Relaxed surfaces of Hg4ZnTe5 (R3m)

Miller indices refer to the conventional cell with roughly a = 4.7 Å, c = 56.9 Å. A slab's termination, or an adsorbate's site, needn't be the most stable one. Unless it was free, the lattice is the bulk crystal's, which may come from another functional.

A (11-20) slab with Te4Zn2 beyond the crystal's formula (40 Hg, 54 Te and 12 Zn atoms), relaxed in r2SCAN+rVV10:
106
Lattice="7.8771 0 0 -2.6257 37.2735 0 0 0 27.9035" pbc="T T F"
Te 0.463 7.96 7.446
Te 4.008 4.938 7.617
Zn 2.666 7.154 8.3
Te 1.04 11.921 9.042
Te 1.36 0.856 9.067
Te 6.4 15.858 9.088
Te 3.794 19.617 9.068
Te 1.182 23.523 9.124
Te 3.873 30.595 9.134
Te 1.291 34.345 9.101
Te 6.263 4.814 9.244
Hg 2.371 3.35 9.256
Zn 6.915 7.446 9.502
Te -1.368 26.781 9.535
Te 4.323 8.466 9.79
Hg 0.863 14.553 9.882
Hg 6.191 18.489 9.92
Hg 3.507 22.233 9.897
Hg 3.445 11.175 10.01
Hg 3.697 33.206 9.989
Hg 1.165 36.922 9.972
Hg -1.655 29.473 10.063
Zn 0.968 25.861 10.195
Hg 2.648 18.717 11.449
Hg 0.084 0.416 11.511
Hg 0.036 11.047 11.541
Hg 5.315 15.085 11.54
Hg 0.014 22.618 11.497
Hg 0.025 33.698 11.522
Te 2.318 4.942 11.639
Te 2.581 15.878 11.631
Hg 2.698 29.8 11.554
Te 5.267 1.238 11.664
Hg 5.024 4.25 11.688
Te 5.307 12.223 11.733
Te 0.011 19.77 11.67
Te 5.196 23.45 11.726
Zn 5.254 26.093 11.738
Te 0.066 30.833 11.724
Te 5.275 34.705 11.67
Zn 2.775 7.594 11.77
Te 0.159 8.251 11.797
Te 2.674 26.941 11.817
Te 1.453 0.897 13.952
Hg 1.326 3.641 13.952
Te 6.535 4.833 13.952
Zn 6.689 7.493 13.952
Te 4.092 8.289 13.952
Hg 3.896 11.148 13.952
Te 1.236 12.082 13.952
Hg 1.294 14.922 13.952
Te 6.532 15.962 13.952
Hg 6.533 18.808 13.952
Te 3.817 19.555 13.952
Hg 3.84 22.35 13.952
Te 1.234 23.462 13.952
Zn 1.312 26.106 13.952
Te -1.3 26.861 13.952
Hg -1.248 29.685 13.952
Te 3.979 30.707 13.952
Hg 4.091 33.516 13.952
Te 1.367 34.441 13.952
Hg 1.659 37.198 13.952
Zn 2.775 7.594 16.133
Te 0.159 8.251 16.106
Te 2.674 26.941 16.087
Te 5.267 1.238 16.24
Hg 5.024 4.25 16.215
Te 5.307 12.223 16.17
Te 0.011 19.77 16.233
Te 5.196 23.45 16.178
Zn 5.254 26.093 16.165
Te 0.066 30.833 16.18
Te 5.275 34.705 16.233
Te 2.318 4.942 16.264
Te 2.581 15.878 16.273
Hg 2.698 29.8 16.35
Hg 0.084 0.416 16.392
Hg 0.036 11.047 16.363
Hg 5.315 15.085 16.363
Hg 0.014 22.618 16.406
Hg 0.025 33.698 16.382
Hg 2.648 18.717 16.455
Zn 0.968 25.861 17.708
Hg -1.655 29.473 17.84
Hg 3.445 11.175 17.894
Hg 3.697 33.206 17.915
Hg 1.165 36.922 17.932
Hg 0.863 14.553 18.022
Hg 6.191 18.489 17.984
Hg 3.507 22.233 18.007
Te 4.323 8.466 18.113
Zn 6.915 7.446 18.402
Te -1.368 26.781 18.368
Hg 2.371 3.35 18.648
Te 6.263 4.814 18.659
Te 1.36 0.856 18.836
Te 6.4 15.858 18.816
Te 3.794 19.617 18.835
Te 1.182 23.523 18.78
Te 3.873 30.595 18.769
Te 1.291 34.345 18.803
Te 1.04 11.921 18.862
Zn 2.666 7.154 19.603
Te 4.008 4.938 20.287
Te 0.463 7.96 20.457

A (11-20) slab with Hg2Te2Zn2 beyond the crystal's formula (42 Hg, 52 Te and 12 Zn atoms), relaxed in r2SCAN+rVV10:
106
Lattice="7.8771 0 0 -2.6257 37.2735 0 0 0 27.9035" pbc="T T F"
Te -0.07 8.401 7.289
Hg 6.114 11.17 7.947
Zn 2.093 8.387 8.4
Te 1.331 0.905 9.081
Te 6.514 4.755 9.106
Te 1.363 12.064 9.071
Te 6.55 15.807 9.085
Te 3.934 19.604 9.069
Te 1.313 23.503 9.115
Te 3.943 30.576 9.115
Te 1.334 34.429 9.085
Zn 6.95 7.287 9.47
Te -1.25 26.781 9.528
Te 4.152 8.355 9.784
Hg 3.909 11.327 9.775
Hg 0.999 3.527 9.864
Hg 1.068 14.711 9.923
Hg 6.318 18.446 9.909
Hg 3.646 22.23 9.894
Hg 3.697 33.214 9.915
Hg 1.109 37.054 9.934
Hg -1.574 29.485 10.042
Zn 1.083 25.848 10.182
Hg 0.136 0.117 11.482
Hg 5.418 4.01 11.524
Hg 0.283 11.052 11.462
Hg 2.816 18.721 11.471
Hg 0.161 22.583 11.489
Hg 2.81 29.756 11.544
Hg 0.195 33.652 11.514
Hg 5.535 14.984 11.563
Te 0.158 19.732 11.647
Te 5.375 1.118 11.69
Te 2.695 4.815 11.669
Te 2.819 15.884 11.692
Te 5.346 23.436 11.716
Zn 5.388 26.083 11.736
Te 0.179 30.793 11.714
Te 5.38 34.533 11.668
Zn 2.667 7.455 11.806
Te 0.097 8.231 11.764
Te 5.533 12.161 11.829
Te 2.797 26.901 11.815
Hg 4.073 0.042 13.952
Te 1.372 0.923 13.952
Hg 1.44 3.719 13.952
Te 6.654 4.79 13.952
Zn 6.644 7.416 13.952
Te 4.052 8.214 13.952
Hg 4.006 11.041 13.952
Te 1.4 12.036 13.952
Hg 1.443 14.863 13.952
Te 6.72 15.973 13.952
Hg -1.187 18.829 13.952
Te 3.98 19.586 13.952
Hg 3.977 22.391 13.952
Te 1.355 23.441 13.952
Zn 1.423 26.093 13.952
Te -1.181 26.86 13.952
Hg -1.164 29.704 13.952
Te 4.054 30.675 13.952
Hg 4.076 33.499 13.952
Te 1.42 34.493 13.952
Zn 2.667 7.455 16.097
Te 0.097 8.231 16.14
Te 5.533 12.161 16.075
Te 2.797 26.901 16.089
Te 5.375 1.118 16.213
Te 2.695 4.815 16.234
Te 2.819 15.884 16.212
Te 5.346 23.436 16.188
Zn 5.388 26.083 16.168
Te 0.179 30.793 16.19
Te 5.38 34.533 16.235
Hg 5.535 14.984 16.34
Te 0.158 19.732 16.256
Hg 0.136 0.117 16.422
Hg 5.418 4.01 16.38
Hg 0.283 11.052 16.442
Hg 2.816 18.721 16.433
Hg 0.161 22.583 16.415
Hg 2.81 29.756 16.36
Hg 0.195 33.652 16.39
Zn 1.083 25.848 17.721
Hg -1.574 29.485 17.862
Hg 0.999 3.527 18.04
Hg 1.068 14.711 17.98
Hg 6.318 18.446 17.995
Hg 3.646 22.23 18.009
Hg 3.697 33.214 17.988
Hg 1.109 37.054 17.969
Te 4.152 8.355 18.12
Hg 3.909 11.327 18.129
Zn 6.95 7.287 18.434
Te -1.25 26.781 18.376
Te 1.331 0.905 18.823
Te 6.514 4.755 18.798
Te 1.363 12.064 18.832
Te 6.55 15.807 18.818
Te 3.934 19.604 18.834
Te 1.313 23.503 18.789
Te 3.943 30.576 18.789
Te 1.334 34.429 18.818
Zn 2.093 8.387 19.503
Hg 6.114 11.17 19.957
Te -0.07 8.401 20.614

A (11-20) slab with Hg12Te8 beyond the crystal's formula (44 Hg, 48 Te and 8 Zn atoms), relaxed in r2SCAN+rVV10:
100
Lattice="7.8771 0 0 -2.6257 37.2735 0 0 0 27.9035" pbc="T T F"
Te 5.099 11.859 6.731
Hg 3.619 14.888 7.867
Hg -0.492 12.086 7.981
Te 1.273 0.945 9.051
Te 6.573 4.818 9.103
Hg 4.348 10.687 9.092
Te -1.071 15.462 9.069
Te 1.16 34.429 9.115
Te 4.21 20.035 9.166
Te 3.8 30.563 9.21
Hg 5.836 17.968 9.381
Te 3.96 7.976 9.512
Te 1.646 12.164 9.555
Hg 1.022 3.585 9.909
Hg 1.511 15.138 9.941
Hg 1.012 37.092 9.94
Hg 3.493 33.256 9.954
Hg 2.197 22.705 10.066
Zn 6.326 7.167 10.196
Hg -1.675 30.571 10.26
Hg 0.161 0.077 11.444
Te 0.167 19.428 11.44
Te 5.41 23.365 11.418
Hg 5.389 4.002 11.485
Hg 2.973 19.31 11.506
Te 5.38 1.098 11.635
Te 5.219 11.997 11.567
Hg 5.617 14.825 11.607
Hg 0.252 33.545 11.626
Te 5.375 34.468 11.597
Te 2.695 4.809 11.717
Zn 2.693 7.516 11.75
Hg 0.019 11.304 11.699
Te 2.836 26.605 11.667
Te 0.121 8.323 11.801
Te 3.141 16.195 11.81
Hg 3.264 29.272 11.834
Te 0.454 30.694 11.796
Hg -0.043 22.138 11.963
Zn 5.209 25.718 12.33
Hg 3.974 0.416 13.952
Te 1.248 0.951 13.952
Hg 1.326 3.802 13.952
Te 6.582 4.8 13.952
Zn 6.683 7.477 13.952
Te 4.047 8.165 13.952
Hg 4.098 11.001 13.952
Te 1.487 12.117 13.952
Hg 1.762 14.958 13.952
Te -0.954 15.762 13.952
Hg -0.719 18.653 13.952
Te 4.34 19.644 13.952
Hg 4.47 22.429 13.952
Te 1.609 23.302 13.952
Zn 1.656 25.934 13.952
Te -0.986 26.909 13.952
Hg -1.212 29.763 13.952
Te 4.083 30.906 13.952
Hg 3.972 34.003 13.952
Te 1.3 34.722 13.952
Zn 5.209 25.718 15.574
Hg -0.043 22.138 15.94
Te 0.121 8.323 16.103
Te 3.141 16.195 16.094
Hg 3.264 29.272 16.069
Te 0.454 30.694 16.108
Te 2.695 4.809 16.187
Zn 2.693 7.516 16.154
Hg 0.019 11.304 16.205
Te 2.836 26.605 16.236
Te 5.38 1.098 16.268
Te 5.219 11.997 16.336
Hg 5.617 14.825 16.297
Hg 0.252 33.545 16.278
Te 5.375 34.468 16.306
Hg 5.389 4.002 16.419
Hg 2.973 19.31 16.398
Hg 0.161 0.077 16.459
Te 0.167 19.428 16.463
Te 5.41 23.365 16.485
Hg -1.675 30.571 17.643
Zn 6.326 7.167 17.708
Hg 2.197 22.705 17.838
Hg 3.493 33.256 17.95
Hg 1.022 3.585 17.995
Hg 1.511 15.138 17.963
Hg 1.012 37.092 17.963
Te 1.646 12.164 18.348
Te 3.96 7.976 18.391
Hg 5.836 17.968 18.523
Te 4.21 20.035 18.737
Te 3.8 30.563 18.693
Te 6.573 4.818 18.801
Hg 4.348 10.687 18.812
Te -1.071 15.462 18.835
Te 1.16 34.429 18.789
Te 1.273 0.945 18.853
Hg -0.492 12.086 19.923
Hg 3.619 14.888 20.037
Te 5.099 11.859 21.173

A (11-20) slab with Te2 beyond the crystal's formula (20 Hg, 27 Te and 5 Zn atoms), relaxed in r2SCAN+rVV10:
52
Lattice="7.8771 0 0 2.6257 18.6368 0 0 0 27.9035" pbc="T T F"
Te 7.614 9.506 7.832
Te 6.767 5.106 9.013
Te 1.173 0.943 9.08
Te 8.791 11.613 9.14
Te 6.27 15.75 9.167
Te 4.13 7.836 9.546
Zn 6.826 7.777 9.659
Hg 3.25 10.356 9.701
Hg 1.055 3.623 9.825
Hg 6.141 18.453 9.994
Hg 8.675 15.575 10.194
Hg 5.566 4.186 11.302
Hg 0.115 0.036 11.517
Te 5.241 11.784 11.488
Te 5.363 1.133 11.564
Te 2.8 4.674 11.713
Hg 5.669 14.478 11.741
Zn 2.844 7.333 11.764
Hg 7.978 10.928 11.817
Te 2.896 15.804 11.758
Te 8.142 8.124 11.897
Hg 4.062 0.542 13.952
Te 1.299 0.919 13.952
Hg 1.384 3.757 13.952
Te 6.612 4.658 13.952
Zn 6.694 7.304 13.952
Te 4.136 8.13 13.952
Hg 4.187 10.992 13.952
Te 9.34 12.111 13.952
Hg 9.139 14.937 13.952
Te 6.538 15.985 13.952
Te 8.142 8.124 16.007
Zn 2.844 7.333 16.139
Hg 7.978 10.928 16.086
Te 2.896 15.804 16.145
Te 2.8 4.674 16.191
Hg 5.669 14.478 16.163
Te 5.363 1.133 16.34
Hg 0.115 0.036 16.387
Te 5.241 11.784 16.416
Hg 5.566 4.186 16.602
Hg 8.675 15.575 17.71
Hg 6.141 18.453 17.909
Hg 1.055 3.623 18.078
Zn 6.826 7.777 18.244
Hg 3.25 10.356 18.202
Te 4.13 7.836 18.358
Te 6.27 15.75 18.737
Te 1.173 0.943 18.823
Te 8.791 11.613 18.764
Te 6.767 5.106 18.891
Te 7.614 9.506 20.071

A (11-23) slab (20 Hg, 25 Te and 5 Zn atoms), relaxed in r2SCAN+rVV10 with the first 18 atoms held:
50
Lattice="7.8771 0 0 -1.3128 18.775 0 0 0 25.2055" pbc="T T F"
Zn 6.564 6.582 10.751
Te 3.939 7.309 10.84
Hg 3.939 10.11 11.181
Te 1.313 11.115 11.304
Hg 1.313 13.905 11.644
Te 6.564 14.902 11.766
Hg 6.564 17.692 12.106
Te 3.939 18.688 12.228
Hg 5.251 2.699 12.568
Te 2.626 3.69 12.689
Zn 2.626 6.307 13.008
Te 0 7.033 13.097
Hg 0 9.835 13.439
Te 5.251 10.84 13.561
Hg 5.251 13.629 13.902
Te 2.626 14.627 14.023
Hg 2.626 17.417 14.364
Te 0 18.412 14.485
Te 6.289 15.453 7.009
Te 5.003 0.438 7.365
Te 2.455 4.21 7.844
Hg 0.789 15.266 8.095
Hg 6.055 18.048 8.125
Hg 4.832 2.966 8.516
Te -0.097 7.457 8.594
Te 5.049 11.209 8.749
Zn 2.222 6.44 9.118
Hg 5.617 13.809 9.352
Hg -0.445 10.048 9.464
Te 2.9 15.212 9.652
Hg 2.724 18.111 9.765
Te 1.318 0.219 9.954
Hg 1.408 3.098 10.205
Te 6.567 3.935 10.414
Te 6.572 3.385 14.911
Hg 1.372 2.45 14.974
Zn 6.497 6.021 15.181
Te 4.005 7.019 15.171
Hg 0.792 13.189 15.601
Te 1.238 10.482 15.89
Hg 3.991 10.032 16.03
Hg 6.11 16.889 16.007
Hg 4.831 1.899 16.483
Te 6.289 14.196 16.493
Zn 2.387 5.618 16.591
Te 3.724 17.978 16.915
Te 2.551 3.164 17.403
Te -0.004 6.283 17.419
Hg 7.113 8.861 17.586
Te 5.312 10.656 18.301

A (0 1 -1 17) slab (20 Hg, 25 Te and 5 Zn atoms), relaxed in r2SCAN+rVV10 with the first 18 atoms held:
50
Lattice="4.5478 0 0 2.2739 29.0764 0 0 0 26.3809" pbc="T T F"
Hg 4.548 2.884 11.04
Te 2.274 4.54 10.976
Te 4.548 27.128 11.398
Zn 2.274 25.651 11.678
Te 4.548 20.939 12.179
Hg 2.274 19.291 12.254
Te 4.548 14.469 12.624
Hg 2.274 12.818 12.695
Hg 2.274 6.342 13.133
Te 4.548 7.994 13.063
Te 4.548 1.517 13.5
Hg 4.548 28.937 13.564
Te 2.274 24.105 13.922
Zn 4.548 22.628 14.202
Te 2.274 17.915 14.703
Hg 4.548 16.268 14.778
Te 2.274 11.445 15.148
Hg 4.548 9.795 15.22
Te 4.548 27.282 6.957
Te 4.548 20.694 7.309
Te 4.548 14.2 7.74
Hg 2.274 26.017 7.79
Te 4.548 7.808 8.132
Hg 2.274 19.455 8.229
Hg 2.274 12.942 8.692
Te 4.548 1.066 8.97
Hg 2.274 6.514 9.072
Zn 4.548 28.763 9.193
Hg 4.548 22.287 9.62
Te 2.274 23.95 9.669
Hg 4.548 15.779 10.028
Te 2.274 17.454 10.142
Hg 4.548 9.228 10.509
Te 2.274 10.971 10.606
Te 2.274 4.846 15.532
Hg 4.548 3.106 15.826
Te 4.548 27.473 15.997
Hg 2.274 25.784 16.222
Te 4.548 21.143 16.381
Zn 2.274 19.735 16.631
Hg 2.274 13.652 16.698
Hg 2.274 7.136 17.045
Te 4.548 15.022 17.49
Hg 2.274 0.606 17.638
Te 4.548 8.566 17.76
Hg 4.548 23.327 18.105
Te 4.548 1.998 18.393
Zn 4.548 17.436 18.495
Te 2.274 24.677 18.832
Te 2.274 18.6 19.021

A (0 1 -1 23) slab (20 Hg, 25 Te and 5 Zn atoms), relaxed in r2SCAN+rVV10 with the first 18 atoms held:
50
Lattice="4.5478 0 0 2.2739 35.4837 0 0 0 24.28" pbc="T T F"
Hg 2.274 15.841 10.284
Te 4.548 17.49 10.456
Hg 2.274 22.318 10.779
Te 4.548 23.963 10.944
Hg 2.274 28.791 11.267
Te 4.548 30.434 11.431
Hg 2.274 35.26 11.751
Te 2.274 1.418 11.911
Te 2.274 7.656 12.019
Zn 4.548 6.154 12.086
Hg 4.548 12.49 12.352
Te 2.274 14.139 12.524
Hg 4.548 18.966 12.847
Te 2.274 20.611 13.013
Hg 4.548 25.439 13.336
Te 2.274 27.083 13.5
Hg 4.548 31.909 13.82
Te 2.274 33.55 13.98
Te 2.274 2.207 6.952
Te 2.274 8.361 7.49
Hg 4.548 0.879 7.633
Te 2.274 14.151 7.994
Hg 4.548 6.987 8.159
Te 2.274 21.187 8.205
Zn 4.548 13.016 8.669
Te 2.274 27.671 8.693
Hg 4.548 19.763 8.905
Te 2.274 34.015 9.143
Hg 4.548 26.246 9.416
Hg 2.274 3.137 9.652
Te 4.548 4.784 9.835
Hg 4.548 32.618 9.849
Zn 2.274 9.39 9.931
Te 4.548 10.809 10.066
Te 4.548 4.348 14.027
Zn 2.274 2.924 14.128
Hg 2.274 9.078 14.535
Te 4.548 10.74 14.574
Hg 2.274 22.67 14.841
Hg 2.274 15.821 14.916
Te 4.548 17.443 15.167
Hg 2.274 29.136 15.343
Zn 4.548 0.203 15.484
Te 4.548 23.959 15.743
Hg 4.548 6.302 16.015
Te 2.274 1.305 16.201
Te 4.548 30.416 16.225
Hg 4.548 12.864 16.377
Te 2.274 7.527 16.915
Te 2.274 14.109 17.234
